Relaxed structures: P4/nmm PbClF(001) on F-43m InP(100)

2 cells of PbClF(001) on 2 of InP(100), with [1-10] along [001]; the film is strained by +1.8% and +1.8% in the plane and −2.2% along its normal. The learned potential PET-MAD placed the film on the substrate, for up to three pairs of terminations. DFT then relaxed up to 6 Å on each side of the interface, with the rest of the substrate held and the rest of the film rigid, and the same atoms of each slab alone.

The interface (12 Cl, 12 F, 16 In, 16 P and 12 Pb atoms), relaxed in r2SCAN+rVV10:
68
Lattice="4.162 4.162 0 -4.162 4.162 0 0 0 56" pbc="T T F"
In -0.001 0.005 6.815
P 0.001 2.387 7.022
P 0.001 5.946 7.02
In -2.08 6.242 8.575
In 2.078 6.242 8.576
P -2.088 4.161 10.063
P 2.088 4.16 10.064
In 0 0 11.527
In 0 4.162 11.527
P 0 2.081 12.999
P 0 6.243 12.999
In -2.081 2.081 14.47
In 2.081 2.081 14.47
P -2.081 4.162 15.942
P 2.081 4.162 15.942
In 0 0 17.413
In 0 4.162 17.413
P 0 2.081 18.885
P 0 6.243 18.885
In -2.081 2.081 20.356
In 2.081 2.081 20.356
P -2.081 4.162 21.828
P 2.081 4.162 21.828
In 0 0 23.299
In 0 4.162 23.299
P -0.001 2.094 24.768
P -0.001 6.23 24.768
In -2.082 2.081 26.253
In 2.081 2.081 26.252
P -2.39 4.162 27.778
P 2.389 4.162 27.777
In 0 4.162 28.09
Cl 0.002 2.209 30.131
Cl 0.002 6.113 30.134
Pb -2.119 4.162 31.12
Pb 2.122 4.162 31.12
F -4.161 4.161 32.549
F -2.079 2.081 32.564
F 0.001 4.162 32.589
F -2.079 6.243 32.563
Pb 0.002 2.104 34.011
Pb 0.002 6.219 34.011
Cl -2.079 4.162 35.026
Cl 2.083 4.162 35.026
Cl 0.002 2.08 37.14
Cl 0.002 6.242 37.14
Pb -2.08 4.16 38.155
Pb 2.082 4.16 38.155
F -2.079 2.08 39.6
F -4.161 4.16 39.599
F 0.001 4.16 39.599
F -2.079 6.242 39.6
Pb 0.002 2.08 41.045
Pb 0.002 6.242 41.045
Cl -2.079 4.162 42.063
Cl 2.083 4.162 42.063
Cl 0.002 2.08 44.176
Cl 0.002 6.242 44.176
Pb -2.081 4.161 45.217
Pb 2.081 4.161 45.217
F -2.075 2.086 46.664
F -4.158 4.163 46.663
F 0.004 4.163 46.663
F -2.075 6.248 46.664
Pb -0.016 2.057 48.124
Pb -0.016 6.219 48.124
Cl -2.072 4.167 49.165
Cl 2.09 4.167 49.165

The strained slab of P4/nmm PbClF(001) alone (12 Cl, 12 F and 12 Pb atoms), relaxed in r2SCAN+rVV10:
36
Lattice="4.162 4.162 0 -4.162 4.162 0 0 0 33.6" pbc="T T F"
Cl 0.017 2.103 7.285
Cl 0.017 6.264 7.276
Pb -2.102 4.124 8.318
Pb 2.062 4.124 8.317
F -2.08 2.085 9.759
F 2.083 2.088 9.759
F -4.157 4.157 9.758
F 0.008 4.159 9.759
Pb -0.001 2.071 11.198
Pb -0.002 6.234 11.199
Cl -2.079 4.16 12.223
Cl 2.083 4.16 12.223
Cl 0.002 2.078 14.336
Cl 0.002 6.24 14.336
Pb -2.079 4.159 15.352
Pb 2.083 4.159 15.352
F -2.078 2.078 16.796
F 0.002 4.159 16.795
F -2.078 6.241 16.796
F 0.002 8.321 16.795
Pb 0.002 2.078 18.241
Pb 0.002 6.24 18.241
Cl -2.079 4.16 19.259
Cl 2.083 4.16 19.259
Cl 0.002 2.078 21.372
Cl 0.002 6.24 21.372
Pb -2.08 4.159 22.413
Pb 2.082 4.159 22.413
F -2.075 2.084 23.86
F -4.157 4.161 23.859
F 0.005 4.161 23.859
F -2.075 6.246 23.86
Pb -0.015 2.055 25.321
Pb -0.015 6.217 25.321
Cl -2.071 4.165 26.361
Cl 2.091 4.165 26.361

The interface (12 Cl, 12 F, 16 In, 16 P and 12 Pb atoms), relaxed in r2SCAN+rVV10:
68
Lattice="4.162 4.162 0 -4.162 4.162 0 0 0 57.6" pbc="T T F"
P 0.004 6.188 6.607
In -1.606 6.25 8.429
In 1.603 6.253 8.44
P -2.086 4.17 9.841
P 2.081 4.167 9.838
In -0.003 0.025 11.336
In -0.002 4.137 11.332
P 0 2.081 12.8
P 0 6.243 12.8
In -2.081 2.081 14.272
In 2.081 2.081 14.272
P -2.081 4.162 15.744
P 2.081 4.162 15.744
In 0 0 17.215
In 0 4.162 17.215
P 0 2.081 18.687
P 0 6.243 18.687
In -2.081 2.081 20.158
In 2.081 2.081 20.158
P -2.081 4.162 21.63
P 2.081 4.162 21.63
In 0 0 23.101
In 0 4.162 23.101
P 0 2.081 24.573
P 0 6.243 24.573
In -2.055 6.239 26.045
In 2.057 6.235 26.042
P -2.138 4.157 27.515
P 2.146 4.162 27.519
In 0.002 3.909 28.848
In 0.008 0.316 29.092
Cl -0.014 6.148 29.974
P 0.049 2.26 30.716
Cl 0.11 7.823 32.437
Pb -2.065 5.772 32.893
Pb 2.249 5.776 32.891
F 0.097 1.72 34.262
F 2.059 3.548 34.344
F -1.851 3.561 34.323
F 0.082 5.623 34.464
Pb 0.085 7.668 35.729
Pb 0.093 3.631 35.878
Cl -1.984 5.708 36.828
Cl 2.178 5.708 36.828
Cl 0.096 3.626 38.941
Cl 0.096 7.788 38.941
Pb -1.985 5.707 39.957
Pb 2.177 5.707 39.957
F 0.096 1.545 41.4
F -1.984 3.627 41.401
F 2.178 3.627 41.401
F 0.096 5.707 41.4
Pb 0.096 3.627 42.847
Pb 0.096 7.789 42.847
Cl -1.984 5.708 43.865
Cl 2.178 5.708 43.865
Cl 0.096 3.626 45.978
Cl 0.096 7.788 45.978
Pb -1.986 5.708 47.019
Pb 2.176 5.707 47.019
F 0.099 1.547 48.465
F -1.981 3.632 48.466
F 2.182 3.632 48.466
F 0.099 5.709 48.465
Pb 0.079 3.603 49.926
Pb 0.079 7.765 49.926
Cl -1.977 5.713 50.966
Cl 2.185 5.713 50.966
